Relaxed structures: R-3m CsICl2(01-12) on R-3m Sb2Te3(0001)

4 cells of CsICl2(01-12) on 9 of Sb2Te3(0001), with [2-312] along [1-210]; the film is strained by +3.0% and +2.2% in the plane and −2.5% along its normal. The learned potential PET-MAD placed the film on the substrate, for up to three pairs of terminations. DFT then relaxed up to 6 Å on each side of the interface, with the rest of the substrate held and the rest of the film rigid, and the same atoms of each slab alone.

The interface (40 Cl, 20 Cs, 20 I, 54 Sb and 81 Te atoms), relaxed in r2SCAN+rVV10:
215
Lattice="12.8462 0 0 -6.4231 11.1251 0 0 0 64" pbc="T T F"
Te 0.005 0 6.938
Te 4.287 0 6.938
Te 8.569 0 6.938
Te -2.136 3.709 6.938
Te 2.146 3.709 6.938
Te 6.428 3.709 6.938
Te -4.277 7.417 6.938
Te 0.005 7.417 6.938
Te 4.287 7.417 6.938
Sb 2.145 1.239 8.629
Sb 6.427 1.239 8.629
Sb 10.709 1.239 8.629
Sb 0.004 4.948 8.629
Sb 4.286 4.948 8.629
Sb 8.568 4.948 8.629
Sb -2.137 8.656 8.629
Sb 2.145 8.656 8.629
Sb 6.427 8.656 8.629
Te 0.002 2.474 10.602
Te 4.284 2.474 10.602
Te 8.566 2.474 10.602
Te -2.139 6.183 10.602
Te 2.143 6.183 10.602
Te 6.425 6.183 10.602
Te -4.28 9.891 10.602
Te 0.002 9.891 10.602
Te 4.284 9.891 10.602
Sb 0 0 12.569
Sb 4.282 0 12.569
Sb 8.564 0 12.569
Sb -2.141 3.708 12.569
Sb 2.141 3.708 12.569
Sb 6.423 3.708 12.569
Sb -4.282 7.417 12.569
Sb 0 7.417 12.569
Sb 4.282 7.417 12.569
Te 2.141 1.236 14.27
Te 6.423 1.236 14.27
Te 10.705 1.236 14.27
Te 0 4.944 14.27
Te 4.282 4.944 14.27
Te 8.564 4.944 14.27
Te -2.141 8.653 14.27
Te 2.141 8.653 14.27
Te 6.423 8.653 14.27
Te 0 2.472 17.299
Te 4.282 2.472 17.299
Te 8.564 2.472 17.299
Te -2.141 6.181 17.299
Te 2.141 6.181 17.299
Te 6.423 6.181 17.299
Te -4.282 9.889 17.299
Te 0 9.889 17.299
Te 4.282 9.889 17.299
Sb 0 0 19
Sb 4.282 0 19
Sb 8.564 0 19
Sb -2.141 3.708 19
Sb 2.141 3.708 19
Sb 6.423 3.708 19
Sb -4.282 7.417 19
Sb 0 7.417 19
Sb 4.282 7.417 19
Te 2.141 1.236 20.974
Te 6.423 1.236 20.974
Te 10.705 1.236 20.974
Te 0 4.944 20.974
Te 4.282 4.944 20.974
Te 8.564 4.944 20.974
Te -2.141 8.653 20.974
Te 2.141 8.653 20.974
Te 6.423 8.653 20.974
Sb 0 2.472 22.948
Sb 4.282 2.472 22.948
Sb 8.564 2.472 22.948
Sb -2.141 6.181 22.948
Sb 2.141 6.181 22.948
Sb 6.423 6.181 22.948
Sb -4.282 9.889 22.948
Sb 0 9.889 22.948
Sb 4.282 9.889 22.948
Te 0 0 24.649
Te 4.282 0 24.649
Te 8.564 0 24.649
Te -2.141 3.708 24.649
Te 2.141 3.708 24.649
Te 6.423 3.708 24.649
Te -4.282 7.417 24.649
Te 0 7.417 24.649
Te 4.282 7.417 24.649
Te 2.141 1.236 27.678
Te 6.423 1.236 27.678
Te 10.705 1.236 27.678
Te 0 4.944 27.678
Te 4.282 4.944 27.678
Te 8.564 4.944 27.678
Te -2.141 8.653 27.678
Te 2.141 8.653 27.678
Te 6.423 8.653 27.678
Sb 0 2.472 29.379
Sb 4.282 2.472 29.379
Sb 8.564 2.472 29.379
Sb -2.141 6.181 29.379
Sb 2.141 6.181 29.379
Sb 6.423 6.181 29.379
Sb -4.282 9.889 29.379
Sb 0 9.889 29.379
Sb 4.282 9.889 29.379
Te 4.269 0.038 31.334
Te 8.524 7.407 31.335
Te 0 0 31.387
Te -2.122 3.698 31.356
Te 2.124 3.71 31.369
Te 6.417 3.712 31.363
Te -0.005 7.418 31.372
Te 4.27 7.429 31.367
Te 2.157 11.114 31.357
Sb 6.421 1.238 33.314
Sb 4.293 4.936 33.306
Sb 8.561 4.942 33.313
Sb -2.155 8.66 33.288
Sb 2.12 1.245 33.37
Sb 10.698 1.237 33.388
Sb -0.015 4.957 33.37
Sb 2.12 8.657 33.369
Sb 6.404 8.664 33.368
Te 4.344 2.479 34.992
Te 8.546 2.479 35.045
Te 6.45 6.12 34.989
Te -2.165 6.269 34.99
Te -4.288 9.889 35.046
Te -0.091 9.865 34.989
Te -0.016 2.483 35.075
Te 2.144 6.178 35.063
Te 4.265 9.893 35.077
Cl 2.739 1.881 37.872
Cl -1.941 4.453 37.895
Cl 6.116 7.743 37.878
Cl 1.577 10.528 37.91
I 6.129 0.276 39.372
I 9.222 5.635 39.367
I 1.137 2.953 39.482
Cs 5.243 4.362 39.462
Cs 0.451 7.138 39.483
I 4.404 8.616 39.494
Cs -4.384 9.908 39.501
Cs 10.112 1.552 39.608
Cl 4.335 1.173 41.033
Cl 7.554 6.738 41.036
Cl -0.499 4.036 41.196
Cl 2.659 9.509 41.211
Cl 2.838 5.753 41.743
Cl -1.979 8.535 41.734
Cl 12.498 0.178 41.788
Cl 7.651 2.975 41.753
I 10.776 1.167 43.407
Cs 1.945 2.555 43.407
I 5.959 3.949 43.407
Cs -2.872 5.336 43.407
I 1.142 6.73 43.407
Cs 5.156 8.117 43.407
I -3.676 9.511 43.407
Cs 0.339 10.899 43.407
Cl 9.072 2.139 45.042
Cl 4.255 4.921 45.042
Cl -0.562 7.702 45.042
Cl -5.379 10.483 45.042
Cl 4.399 1.149 45.712
Cl -0.419 3.93 45.712
Cl 7.61 6.711 45.712
Cl 2.793 9.492 45.712
Cs 11.529 0.73 47.358
I 2.697 2.123 47.358
Cs 6.712 3.511 47.358
I -2.12 4.905 47.358
Cs 1.895 6.292 47.358
I 5.909 7.686 47.358
Cs -2.923 9.073 47.358
I 1.091 10.467 47.358
Cl 5.811 0.314 48.994
Cl 0.993 3.095 48.994
Cl 9.022 5.877 48.994
Cl 4.205 8.658 48.994
Cl 9.166 2.105 49.663
Cl 4.348 4.886 49.663
Cl -0.469 7.667 49.663
Cl -5.286 10.449 49.663
I 12.281 0.298 51.309
Cs 3.45 1.686 51.309
I 7.464 3.08 51.309
Cs -1.367 4.467 51.309
I 2.647 5.861 51.309
Cs 6.662 7.248 51.309
I -2.17 8.642 51.309
Cs 1.844 10.03 51.309
Cl 10.595 1.275 52.972
Cl 5.778 4.056 52.972
Cl 0.96 6.837 52.972
Cl -3.857 9.619 52.972
Cl 5.868 0.295 53.666
Cl 1.051 3.076 53.666
Cl 9.08 5.857 53.666
Cl 4.263 8.639 53.666
Cs 8.206 2.65 55.217
Cs 3.389 5.431 55.217
Cs -1.428 8.212 55.217
Cs -6.246 10.993 55.217
I 4.173 1.269 55.385
I -0.645 4.05 55.385
I 7.384 6.832 55.385
I 2.567 9.613 55.385
Cl 2.499 2.234 57.008
Cl -2.318 5.016 57.008
Cl 5.711 7.797 57.008
Cl 0.894 10.578 57.008

The strained slab of R-3m CsICl2(01-12) alone (40 Cl, 20 Cs and 20 I atoms), relaxed in r2SCAN+rVV10:
80
Lattice="12.8462 0 0 -6.4231 11.1251 0 0 0 33.6" pbc="T T F"
Cl 2.905 1.996 7.206
Cl -1.91 4.778 7.207
Cl 6.111 7.549 7.208
Cl 1.298 10.335 7.206
I 6.05 0.184 8.802
I 1.234 2.968 8.802
I 9.264 5.75 8.803
I 4.443 8.527 8.803
Cs 10.067 1.583 8.964
Cs 5.246 4.363 8.963
Cs 0.431 7.145 8.963
Cs -4.383 9.928 8.964
Cl 4.347 1.176 10.531
Cl -0.47 3.956 10.531
Cl 7.56 6.74 10.532
Cl 2.742 9.521 10.532
Cl 12.487 0.188 11.19
Cl 7.669 2.969 11.19
Cl 2.852 5.75 11.19
Cl -1.964 8.532 11.191
I 10.793 1.163 12.848
Cs 1.961 2.551 12.848
I 5.975 3.944 12.848
Cs -2.856 5.332 12.848
I 1.158 6.726 12.848
Cs 5.173 8.113 12.848
I -3.659 9.507 12.848
Cs 0.356 10.894 12.848
Cl 9.089 2.135 14.484
Cl 4.271 4.917 14.484
Cl -0.546 7.698 14.484
Cl -5.363 10.479 14.484
Cl 4.415 1.145 15.153
Cl -0.402 3.926 15.153
Cl 7.627 6.707 15.153
Cl 2.809 9.488 15.153
Cs 11.546 0.725 16.8
I 2.714 2.119 16.799
Cs 6.728 3.507 16.8
I -2.104 4.901 16.799
Cs 1.911 6.288 16.8
I 5.925 7.682 16.799
Cs -2.906 9.069 16.8
I 1.108 10.463 16.799
Cl 5.827 0.31 18.435
Cl 1.01 3.091 18.435
Cl 9.039 5.873 18.435
Cl 4.221 8.654 18.435
Cl 9.182 2.101 19.105
Cl 4.365 4.882 19.105
Cl -0.452 7.663 19.105
Cl -5.27 10.444 19.105
I 12.298 0.294 20.751
Cs 3.466 1.681 20.751
I 7.481 3.075 20.751
Cs -1.351 4.463 20.751
I 2.663 5.857 20.751
Cs 6.678 7.244 20.751
I -2.154 8.638 20.751
Cs 1.861 10.025 20.751
Cl 10.611 1.271 22.414
Cl 5.794 4.052 22.414
Cl 0.977 6.833 22.414
Cl -3.84 9.614 22.414
Cl 5.885 0.29 23.108
Cl 1.067 3.072 23.108
Cl 9.096 5.853 23.108
Cl 4.279 8.634 23.108
Cs 8.223 2.645 24.658
Cs 3.405 5.427 24.658
Cs -1.412 8.208 24.658
Cs -6.229 10.989 24.658
I 4.189 1.265 24.827
I -0.628 4.046 24.827
I 7.4 6.827 24.827
I 2.583 9.609 24.827
Cl 2.516 2.23 26.449
Cl -2.302 5.011 26.449
Cl 5.727 7.793 26.449
Cl 0.91 10.574 26.449
